Relaxed crystal structures

ZnZr6N4 (P63/mmc), relaxed in r2SCAN:
{"group": "P6_3/mmc", "cell": {"a": 3.254, "c": 35.204}, "sites": [["Zn", "2b", 0, 0, 0.25], ["Zr", "4f", "1/3", "2/3", 0.0384], ["Zr", "4e", 0, 0, 0.1127], ["Zr", "4f", "1/3", "2/3", 0.6866], ["N", "4f", "1/3", "2/3", 0.5761], ["N", "4f", "1/3", "2/3", 0.1508]]}

Zr2MoN2 (P4/nmm), relaxed in r2SCAN:
{"group": "P4/nmm", "origin": 2, "cell": {"a": 3.236, "c": 12.335}, "sites": [["Mo", "2c", 0.25, 0.25, 0.5558], ["Zr", "2c", 0.25, 0.25, 0.2847], ["Zr", "2c", 0.25, 0.25, 0.9027], ["N", "2c", 0.25, 0.25, 0.7278], ["N", "2c", 0.25, 0.25, 0.0912]]}
